Relaxed surfaces of TaP2 (C2/m)

Miller indices refer to the conventional cell with roughly a = 8.9 Å, b = 3.3 Å, c = 7.5 Å, beta = 119.3°. A slab's termination, or an adsorbate's site, needn't be the most stable one. Unless it was free, the lattice is the bulk crystal's, which may come from another functional.

A (20-1) slab (8 P and 4 Ta atoms), relaxed in RPBE:
12
Lattice="3.3085 0 0 1.6543 6.6573 0 0 0 21.9397" pbc="T T F"
P 3.308 0.999 7.419
P 1.655 3.966 7.739
Ta 3.308 5.84 8.249
Ta 1.655 1.894 9.281
P 3.308 3.82 9.802
P 3.309 0.004 10.076
P 1.654 1.533 11.864
P 3.309 4.374 12.137
Ta 1.654 6.301 12.658
Ta 3.309 2.355 13.691
P 1.654 4.229 14.201
P 1.654 0.538 14.521

A (20-1) slab with N added as an adsorbate (1 N, 16 P and 8 Ta atoms), relaxed in RPBE with the first 12 atoms held:
25
Lattice="6.6171 0 0 1.6543 6.6573 0 0 0 21.9397" pbc="T T F"
P 3.308 0.999 6.169
P 6.617 0.999 6.169
P 1.655 3.966 6.489
P 4.963 3.966 6.489
Ta 3.308 5.84 6.999
Ta 6.617 5.84 6.999
Ta 1.655 1.894 8.031
Ta 4.963 1.894 8.031
P 3.308 3.82 8.552
P 6.617 3.82 8.552
P 3.309 0.004 8.826
P 6.617 0.004 8.826
P 1.645 1.524 10.614
P 4.973 1.534 10.624
P 3.304 4.421 10.783
P 6.619 4.39 10.813
Ta 1.666 6.326 11.427
Ta 4.952 6.293 11.421
Ta 3.306 2.396 12.418
Ta 6.61 2.479 12.505
P 4.854 4.349 13.212
P 1.744 4.352 13.186
P 1.631 0.639 13.252
P 4.982 0.619 13.263
N 3.292 3.888 13.865

A (20-1) slab with N added as an adsorbate (1 N, 16 P and 8 Ta atoms), relaxed in RPBE with the first 12 atoms held:
25
Lattice="6.6171 0 0 1.6543 6.6573 0 0 0 21.9397" pbc="T T F"
P 3.308 0.999 6.169
P 6.617 0.999 6.169
P 1.655 3.966 6.489
P 4.963 3.966 6.489
Ta 3.308 5.84 6.999
Ta 6.617 5.84 6.999
Ta 1.655 1.894 8.031
Ta 4.963 1.894 8.031
P 3.308 3.82 8.552
P 6.617 3.82 8.552
P 3.309 0.004 8.826
P 6.617 0.004 8.826
P 1.67 1.523 10.643
P 4.961 1.554 10.607
P 3.28 4.364 10.793
P 6.602 4.359 10.938
Ta 1.622 6.321 11.363
Ta 4.955 6.293 11.413
Ta 3.305 2.442 12.498
Ta 6.748 2.331 12.564
P 5.086 4.221 12.945
P 4.95 0.58 13.249
P 1.56 0.187 13.298
N 1.783 3.412 13.458
P 1.563 5.088 13.692

A (10-1) slab (12 P and 6 Ta atoms), relaxed in RPBE:
18
Lattice="3.3085 0 0 0 8.4316 0 0 0 24.6672" pbc="T T F"
P 0 2.449 7.515
P 0 6.021 8.058
Ta 1.654 4.194 8.617
Ta 1.654 1.28 9.143
P 0 7.721 9.45
P 0 2.985 10.268
P 1.654 5.223 10.983
P 1.654 0.526 11.583
Ta 0 7.015 11.985
Ta 0 4.068 12.682
P 1.654 2.125 13.084
P 1.654 5.86 13.685
P 0 8.098 14.399
P 0 3.362 15.217
Ta 1.654 1.371 15.525
Ta 1.654 6.889 16.05
P 0 5.061 16.609
P 0 0.202 17.152

A (10-1) slab with N added as an adsorbate (1 N, 24 P and 12 Ta atoms), relaxed in RPBE with the first 24 atoms held:
37
Lattice="6.6171 0 0 0 8.4316 0 0 0 24.6672" pbc="T T F"
P 0 2.449 6.265
P 3.309 2.449 6.265
P 0 6.021 6.808
P 3.309 6.021 6.808
Ta 1.654 4.194 7.367
Ta 4.963 4.194 7.367
Ta 1.654 1.28 7.893
Ta 4.963 1.28 7.893
P 0 7.721 8.2
P 3.309 7.721 8.2
P 0 2.985 9.018
P 3.309 2.985 9.018
P 1.654 5.223 9.733
P 4.963 5.223 9.733
P 1.654 0.526 10.333
P 4.963 0.526 10.333
Ta 0 7.015 10.735
Ta 3.309 7.015 10.735
Ta 0 4.068 11.432
Ta 3.309 4.068 11.432
P 1.654 2.125 11.834
P 4.963 2.125 11.834
P 1.654 5.86 12.435
P 4.963 5.86 12.435
P 3.313 8.108 13.135
P 6.613 8.108 13.135
P 0.01 3.327 13.949
P 3.298 3.327 13.949
Ta 1.654 1.341 14.248
Ta 4.963 1.339 14.277
Ta 1.654 6.914 14.788
Ta 4.963 6.9 14.802
P 3.311 4.885 15.581
P 6.614 4.886 15.579
P 3.311 0.164 15.896
P 6.615 0.164 15.896
N 1.654 5.28 15.972

A (10-1) slab with N added as an adsorbate (1 N, 24 P and 12 Ta atoms), relaxed in RPBE with the first 24 atoms held:
37
Lattice="6.6171 0 0 0 8.4316 0 0 0 24.6672" pbc="T T F"
P 0 2.449 6.265
P 3.309 2.449 6.265
P 0 6.021 6.808
P 3.309 6.021 6.808
Ta 1.654 4.194 7.367
Ta 4.963 4.194 7.367
Ta 1.654 1.28 7.893
Ta 4.963 1.28 7.893
P 0 7.721 8.2
P 3.309 7.721 8.2
P 0 2.985 9.018
P 3.309 2.985 9.018
P 1.654 5.223 9.733
P 4.963 5.223 9.733
P 1.654 0.526 10.333
P 4.963 0.526 10.333
Ta 0 7.015 10.735
Ta 3.309 7.015 10.735
Ta 0 4.068 11.432
Ta 3.309 4.068 11.432
P 1.654 2.125 11.834
P 4.963 2.125 11.834
P 1.654 5.86 12.435
P 4.963 5.86 12.435
P 0 8.028 13.192
P 3.309 8.063 13.185
P 3.309 3.271 13.931
P 0 3.361 13.85
Ta 1.582 1.348 14.362
Ta 5.035 1.348 14.362
Ta 1.703 6.808 14.825
Ta 4.915 6.808 14.825
P 0 4.968 15.332
P 3.309 4.943 15.356
N 0 1.331 15.724
P 3.309 0.107 15.977
P 0 8.123 16.24
